Relaxed structures: P4/mmm MnPd(001) on P21/c Ca3WO6(001)

2 cells of MnPd(001) on 1 of Ca3WO6(001), with [100] along [100]; the film is strained by +2.2% and −2.9% in the plane and +0.4% along its normal. The learned potential PET-MAD placed the film on the substrate, for up to three pairs of terminations. DFT then relaxed up to 6 Å on each side of the interface, with the rest of the substrate held and the rest of the film rigid, and the same atoms of each slab alone.

The interface (15 Ca, 16 Mn, 30 O, 16 Pd and 5 W atoms), relaxed in r2SCAN+rVV10:
82
Lattice="5.5181 0 0 0 5.8114 0 0 0 46.08" pbc="T T F"
O 0.672 5.48 6.669
Ca 2.68 0.311 7.009
O 2.389 2.595 6.99
Ca 0.253 3.37 7.034
O 3.769 4.553 8.285
O 4.558 1.985 8.468
Ca 0.073 0.022 8.796
W 2.929 2.909 8.791
O 1.299 3.881 9.174
O 2.031 1.234 9.274
O 3.476 3.202 10.619
Ca 0.183 2.562 10.745
Ca 2.757 5.456 10.843
O 4.964 0.319 11.004
O 0.994 4.208 12.221
O 1.647 1.016 12.383
W 0.073 0 12.787
Ca 2.833 2.906 12.787
O 4.019 4.796 13.192
O 4.671 1.604 13.354
O 0.702 5.5 14.582
Ca 2.913 0.348 14.731
Ca 5.487 3.253 14.827
O 2.18 2.595 14.976
O 3.729 4.51 16.204
O 4.381 1.89 16.367
Ca 0.049 0 16.771
W 2.808 2.906 16.771
O 1.235 3.922 17.175
O 1.887 1.302 17.337
O 3.436 3.217 18.566
Ca 0.129 2.558 18.714
Ca 2.703 5.464 18.811
O 4.915 0.311 18.96
O 0.945 4.208 20.188
O 1.565 1.026 20.392
W 5.516 5.766 20.745
Ca 2.826 2.903 20.806
O 3.882 4.865 21.109
O 4.663 1.559 21.482
O 0.637 5.339 22.505
Ca 2.752 0.364 22.668
O 2.334 2.656 22.964
Ca 0.075 3.069 23.027
Ca 5.43 5.803 24.507
O 3.603 1.162 24.787
O 4.184 3.964 24.758
O 0.88 1.865 24.98
W 2.59 2.827 24.975
O 1.549 4.473 24.994
Mn 3.869 1.364 26.76
Mn 4.091 4.216 26.758
Mn 1.155 1.561 26.87
Mn 1.327 4.412 26.882
Pd 5.354 5.805 28.546
Pd 2.617 0.002 28.628
Pd 2.629 2.9 28.591
Pd 5.36 2.904 28.648
Mn 1.231 1.44 30.408
Mn 3.994 1.448 30.426
Mn 1.225 4.356 30.407
Mn 3.986 4.365 30.424
Pd 2.609 2.902 32.223
Pd 5.368 2.902 32.223
Pd 2.609 5.808 32.223
Pd 5.368 5.808 32.223
Mn 1.229 1.449 34.029
Mn 3.988 1.449 34.029
Mn 1.229 4.355 34.029
Mn 3.988 4.355 34.029
Pd 2.609 2.902 35.835
Pd 5.368 2.902 35.835
Pd 2.609 5.808 35.835
Pd 5.368 5.808 35.835
Mn 1.229 1.449 37.641
Mn 3.988 1.449 37.641
Mn 1.229 4.355 37.641
Mn 3.988 4.355 37.641
Pd 2.609 2.902 39.448
Pd 5.368 2.902 39.448
Pd 2.609 5.808 39.448
Pd 5.368 5.808 39.448

The strained slab of P4/mmm MnPd(001) alone (16 Mn and 16 Pd atoms), relaxed in r2SCAN+rVV10:
32
Lattice="5.5181 0 0 0 5.8114 0 0 0 25.92" pbc="T T F"
Mn 1.061 1.423 6.64
Mn 3.82 1.423 6.64
Mn 1.061 4.329 6.64
Mn 3.82 4.329 6.64
Pd 2.44 2.876 8.418
Pd 5.199 2.876 8.418
Pd 2.44 5.782 8.418
Pd 5.199 5.782 8.418
Mn 1.061 1.423 10.254
Mn 3.82 1.423 10.254
Mn 1.061 4.329 10.254
Mn 3.82 4.329 10.254
Pd 2.44 2.876 12.057
Pd 5.199 2.876 12.057
Pd 2.44 5.782 12.057
Pd 5.199 5.782 12.057
Mn 1.061 1.423 13.863
Mn 3.82 1.423 13.863
Mn 1.061 4.329 13.863
Mn 3.82 4.329 13.863
Pd 2.44 2.876 15.669
Pd 5.199 2.876 15.669
Pd 2.44 5.782 15.669
Pd 5.199 5.782 15.669
Mn 1.061 1.423 17.476
Mn 3.82 1.423 17.476
Mn 1.061 4.329 17.476
Mn 3.82 4.329 17.476
Pd 2.44 2.876 19.282
Pd 5.199 2.876 19.282
Pd 2.44 5.782 19.282
Pd 5.199 5.782 19.282

The interface (15 Ca, 16 Mn, 30 O, 16 Pd and 5 W atoms), relaxed in r2SCAN+rVV10:
82
Lattice="5.5181 0 0 0 5.8114 0 0 0 48" pbc="T T F"
O 0.948 4.418 7.319
O 1.636 1.131 7.849
Ca 2.792 3.073 7.889
W 0.288 5.799 8.288
O 4.601 1.487 8.482
O 4.194 4.713 8.594
Ca 3.065 0.414 9.949
Ca 5.452 3.156 10.008
O 0.895 5.412 9.959
O 2.243 2.666 10.193
O 3.798 4.499 11.488
O 4.402 1.844 11.569
W 2.839 2.919 12.003
Ca 0.091 5.791 12.077
O 1.284 3.922 12.425
O 1.936 1.302 12.587
O 3.485 3.217 13.815
Ca 0.178 2.558 13.964
Ca 2.752 5.464 14.06
O 4.964 0.311 14.209
O 0.994 4.208 15.438
O 1.647 1.016 15.6
W 0.073 0 16.004
Ca 2.833 2.906 16.004
O 4.019 4.796 16.408
O 4.671 1.604 16.57
O 0.702 5.5 17.799
Ca 2.913 0.348 17.947
Ca 5.487 3.253 18.044
O 2.18 2.595 18.193
O 3.729 4.51 19.421
O 4.381 1.89 19.583
Ca 0.049 0 19.987
W 2.808 2.906 19.987
O 1.235 3.922 20.392
O 1.887 1.302 20.554
O 3.437 3.223 21.784
Ca 0.125 2.554 21.903
Ca 2.702 5.472 22.017
O 4.915 0.294 22.152
O 0.975 4.163 23.447
O 1.618 1.04 23.642
Ca 2.814 2.941 23.934
W 0.002 0.027 23.973
O 3.953 4.782 24.378
O 4.532 1.621 24.523
Ca 0.106 3.315 25.501
Ca 2.766 0.448 25.638
O 0.627 5.523 25.882
O 2.061 2.503 26.507
Mn 0.599 5.399 27.885
Mn 3.482 2.531 27.995
Mn 0.84 2.399 28.135
Mn 3.474 5.307 28.335
Pd 2.108 0.981 29.907
Pd 4.888 1.011 29.86
Pd 2.102 3.881 29.935
Pd 4.909 3.865 29.864
Mn 0.731 2.43 31.741
Mn 3.499 2.435 31.711
Mn 0.73 5.349 31.719
Mn 3.517 5.341 31.707
Pd 2.119 0.983 33.52
Pd 4.878 0.983 33.52
Pd 2.119 3.889 33.52
Pd 4.878 3.889 33.52
Mn 0.74 2.436 35.327
Mn 3.499 2.436 35.327
Mn 0.74 5.341 35.327
Mn 3.499 5.341 35.327
Pd 2.119 0.983 37.133
Pd 4.878 0.983 37.133
Pd 2.119 3.889 37.133
Pd 4.878 3.889 37.133
Mn 0.74 2.436 38.939
Mn 3.499 2.436 38.939
Mn 0.74 5.341 38.939
Mn 3.499 5.341 38.939
Pd 2.119 0.983 40.745
Pd 4.878 0.983 40.745
Pd 2.119 3.889 40.745
Pd 4.878 3.889 40.745
